Relaxed structures from a DFT study of these cases:
- Ta in place of one Cu atom 1.0 Å below the Al-terminated θ-CuAl2(001) surface
- Ta in place of one Cu atom 3.5 Å below the Al-terminated θ-CuAl2(001) surface

They can include metastable forms, forms that only their symmetry keeps from distorting, and reference structures, such as a clean host or a free molecule. Many lattices were held, and may come from another functional. Learned potentials proposed many of the starting structures, and made any amorphous part.

A slab (48 Al, 19 Cu and 1 Ta atoms), relaxed in rev-vdW-DF2 with the first 24 atoms held:
68
Lattice="8.5418 0 0 0 8.5418 0 0 0 25.7" pbc="T T F"
Al 2.135 0.783 5.5
Al 5.054 2.135 5.5
Al 7.758 2.135 5.5
Al 2.135 3.488 5.5
Al 6.406 5.054 5.5
Al 0.783 6.406 5.5
Al 3.488 6.406 5.5
Al 6.406 7.758 5.5
Cu 0 0 6.717
Cu 4.271 0 6.717
Cu 0 4.271 6.717
Cu 4.271 4.271 6.717
Al 6.406 0.783 7.934
Al 0.783 2.135 7.934
Al 3.488 2.135 7.934
Al 6.406 3.488 7.934
Al 2.135 5.054 7.934
Al 5.054 6.406 7.934
Al 7.758 6.406 7.934
Al 2.135 7.758 7.934
Cu 0 0 9.15
Cu 4.271 0 9.15
Cu 0 4.271 9.15
Cu 4.271 4.271 9.15
Al 2.142 3.508 10.344
Al 6.403 5.041 10.343
Al 0.759 6.424 10.349
Al 2.122 0.798 10.353
Al 5.047 2.126 10.377
Al 7.766 2.138 10.354
Al 3.474 6.392 10.353
Al 6.407 7.767 10.356
Cu 8.531 0.033 11.564
Cu 0.006 4.275 11.569
Cu 4.28 4.265 11.564
Cu 4.246 8.52 11.566
Al 2.168 5.05 12.739
Al 7.715 6.44 12.687
Al 2.093 7.781 12.747
Al 6.378 0.794 12.757
Al 0.774 2.135 12.788
Al 3.476 2.116 12.787
Al 6.417 3.477 12.759
Al 5.061 6.378 12.778
Cu 8.475 0.066 14.029
Cu 4.305 4.197 13.992
Cu 0.029 4.294 13.993
Cu 4.22 8.498 13.981
Al 0.835 6.492 14.879
Al 6.349 7.766 15.13
Al 2.061 0.685 15.247
Al 5.049 2.018 15.176
Al 7.813 2.205 15.248
Al 2.191 3.422 15.186
Al 6.431 5.015 15.193
Al 3.621 6.272 15.182
Cu 4.397 4.138 16.476
Cu 4.075 8.373 16.483
Cu 8.465 8.417 16.613
Ta 0.186 4.582 16.696
Al 1.809 6.915 17.388
Al 0.948 2.067 17.497
Al 6.544 3.262 17.542
Al 6.225 0.556 17.597
Al 3.866 1.975 17.712
Al 7.087 6.436 17.71
Al 4.438 6.326 17.888
Al 2.491 4.32 18.028

A slab (48 Al, 19 Cu and 1 Ta atoms), relaxed in rev-vdW-DF2 with the first 24 atoms held:
68
Lattice="8.5418 0 0 0 8.5418 0 0 0 25.7" pbc="T T F"
Al 2.135 0.783 5.5
Al 5.054 2.135 5.5
Al 7.758 2.135 5.5
Al 2.135 3.488 5.5
Al 6.406 5.054 5.5
Al 0.783 6.406 5.5
Al 3.488 6.406 5.5
Al 6.406 7.758 5.5
Cu 0 0 6.717
Cu 4.271 0 6.717
Cu 0 4.271 6.717
Cu 4.271 4.271 6.717
Al 6.406 0.783 7.934
Al 0.783 2.135 7.934
Al 3.488 2.135 7.934
Al 6.406 3.488 7.934
Al 2.135 5.054 7.934
Al 5.054 6.406 7.934
Al 7.758 6.406 7.934
Al 2.135 7.758 7.934
Cu 0 0 9.15
Cu 4.271 0 9.15
Cu 0 4.271 9.15
Cu 4.271 4.271 9.15
Al 7.769 2.146 10.339
Al 0.78 6.416 10.345
Al 3.467 6.402 10.348
Al 6.392 7.752 10.325
Al 2.125 0.785 10.351
Al 5.055 2.125 10.362
Al 2.144 3.482 10.352
Al 6.421 5.073 10.37
Cu 8.521 0.021 11.604
Cu 0.036 4.285 11.562
Cu 4.297 4.258 11.556
Cu 4.22 8.524 11.554
Al 6.342 0.8 12.633
Al 6.492 3.514 12.728
Al 2.233 5.068 12.703
Al 4.995 6.387 12.702
Al 0.797 2.146 12.795
Al 3.532 2.153 12.757
Al 7.747 6.433 12.772
Al 2.059 7.814 12.805
Cu 4.261 0.02 13.974
Cu 4.426 4.194 14.016
Cu 0.13 4.328 13.957
Ta 8.356 0.094 14.35
Al 1.141 6.408 14.998
Al 2.261 0.925 15.065
Al 6.155 7.502 15.079
Al 5.4 2.038 15.16
Al 2.295 3.69 15.234
Al 6.533 4.849 15.255
Al 3.763 6.296 15.296
Al 8.238 2.46 15.527
Cu 0.198 4.639 16.516
Cu 4.419 0.074 16.554
Cu 4.455 4.097 16.621
Cu 0.748 0.649 17.073
Al 8.084 6.98 17.06
Al 6.791 0.813 17.193
Al 3.102 2.052 17.411
Al 2.454 7.479 17.533
Al 5.389 6.36 17.563
Al 6.612 3.623 17.734
Al 2.385 4.86 17.826
Al 0.543 2.832 18.228

A slab (48 Al, 19 Cu and 1 Ta atoms), relaxed in rev-vdW-DF2 with the first 24 atoms held:
68
Lattice="8.5418 0 0 0 8.5418 0 0 0 25.7" pbc="T T F"
Al 2.135 0.783 5.5
Al 5.054 2.135 5.5
Al 7.758 2.135 5.5
Al 2.135 3.488 5.5
Al 6.406 5.054 5.5
Al 0.783 6.406 5.5
Al 3.488 6.406 5.5
Al 6.406 7.758 5.5
Cu 0 0 6.717
Cu 4.271 0 6.717
Cu 0 4.271 6.717
Cu 4.271 4.271 6.717
Al 6.406 0.783 7.934
Al 0.783 2.135 7.934
Al 3.488 2.135 7.934
Al 6.406 3.488 7.934
Al 2.135 5.054 7.934
Al 5.054 6.406 7.934
Al 7.758 6.406 7.934
Al 2.135 7.758 7.934
Cu 0 0 9.15
Cu 4.271 0 9.15
Cu 0 4.271 9.15
Cu 4.271 4.271 9.15
Al 5.056 2.125 10.337
Al 7.777 2.159 10.343
Al 3.452 6.39 10.318
Al 6.406 7.727 10.289
Al 2.118 0.78 10.36
Al 2.138 3.487 10.378
Al 6.436 5.05 10.368
Al 0.768 6.42 10.363
Cu 4.204 8.501 11.532
Cu 8.528 0.024 11.619
Cu 4.293 4.242 11.552
Cu 0.05 4.299 11.597
Al 6.334 0.821 12.534
Al 5.087 6.355 12.59
Al 2.226 5.1 12.746
Al 3.546 2.109 12.758
Al 0.842 2.16 12.808
Al 6.541 3.538 12.751
Al 7.86 6.433 12.845
Al 2.027 7.826 12.896
Cu 4.301 8.474 13.902
Cu 4.466 4.169 13.994
Cu 0.168 4.296 14.076
Ta 8.269 0.196 14.378
Al 5.491 1.938 15.024
Al 6.243 7.197 14.991
Al 2.344 3.522 15.052
Al 3.627 6.274 15.112
Al 2.326 0.744 15.271
Al 0.943 6.455 15.275
Al 6.573 4.626 15.371
Al 8.327 2.432 15.764
Cu 4.525 8.39 16.331
Cu 4.359 3.927 16.604
Cu 0.376 4.454 16.926
Cu 0.653 0.204 17.024
Al 6.816 0.501 17.035
Al 2.027 2.523 17.535
Al 5.247 6.166 17.463
Al 2.51 5.565 17.552
Al 7.914 6.598 17.6
Al 4.605 1.775 17.935
Al 6.664 3.554 17.864
Al 2.783 8.28 18.076

A slab (48 Al, 19 Cu and 1 Ta atoms), relaxed in rev-vdW-DF2 with the first 24 atoms held:
68
Lattice="8.5418 0 0 0 8.5418 0 0 0 25.7" pbc="T T F"
Al 2.135 0.783 5.5
Al 5.054 2.135 5.5
Al 7.758 2.135 5.5
Al 2.135 3.488 5.5
Al 6.406 5.054 5.5
Al 0.783 6.406 5.5
Al 3.488 6.406 5.5
Al 6.406 7.758 5.5
Cu 0 0 6.717
Cu 4.271 0 6.717
Cu 0 4.271 6.717
Cu 4.271 4.271 6.717
Al 6.406 0.783 7.934
Al 0.783 2.135 7.934
Al 3.488 2.135 7.934
Al 6.406 3.488 7.934
Al 2.135 5.054 7.934
Al 5.054 6.406 7.934
Al 7.758 6.406 7.934
Al 2.135 7.758 7.934
Cu 0 0 9.15
Cu 4.271 0 9.15
Cu 0 4.271 9.15
Cu 4.271 4.271 9.15
Al 5.073 2.128 10.317
Al 2.12 3.476 10.32
Al 6.407 5.083 10.317
Al 3.473 6.42 10.317
Al 2.126 0.756 10.376
Al 7.768 2.12 10.364
Al 0.757 6.42 10.382
Al 6.418 7.778 10.388
Cu 4.258 4.298 11.507
Cu 8.518 4.275 11.534
Cu 4.278 8.531 11.565
Cu 0.001 0.009 11.685
Al 3.529 2.163 12.608
Al 6.359 3.495 12.61
Al 2.117 5.021 12.646
Al 5.001 6.398 12.738
Al 0.796 2.132 12.8
Al 2.112 7.734 12.819
Al 6.452 0.776 12.869
Al 7.728 6.478 12.868
Cu 4.199 4.302 13.913
Cu 8.534 4.281 13.917
Cu 4.27 8.519 13.965
Ta 0.083 0.065 14.589
Al 2.391 1.203 14.961
Al 7.478 2.377 15.006
Al 6.329 4.921 14.986
Al 1.033 6.207 14.996
Al 4.842 2.254 15.126
Al 6.241 7.619 15.15
Al 2.174 3.83 15.322
Al 3.862 6.231 15.526
Cu 4.297 0.171 16.518
Cu 8.293 4.339 16.542
Cu 8.302 6.903 17.035
Al 1.854 8.132 16.966
Al 0.441 1.937 17.107
Al 6.754 0.254 17.438
Al 6.171 2.941 17.441
Al 3.099 2.29 17.49
Al 1.806 5.392 17.609
Al 6.285 5.759 17.596
Cu 4.154 4.515 17.657
Al 3.988 6.983 18.302
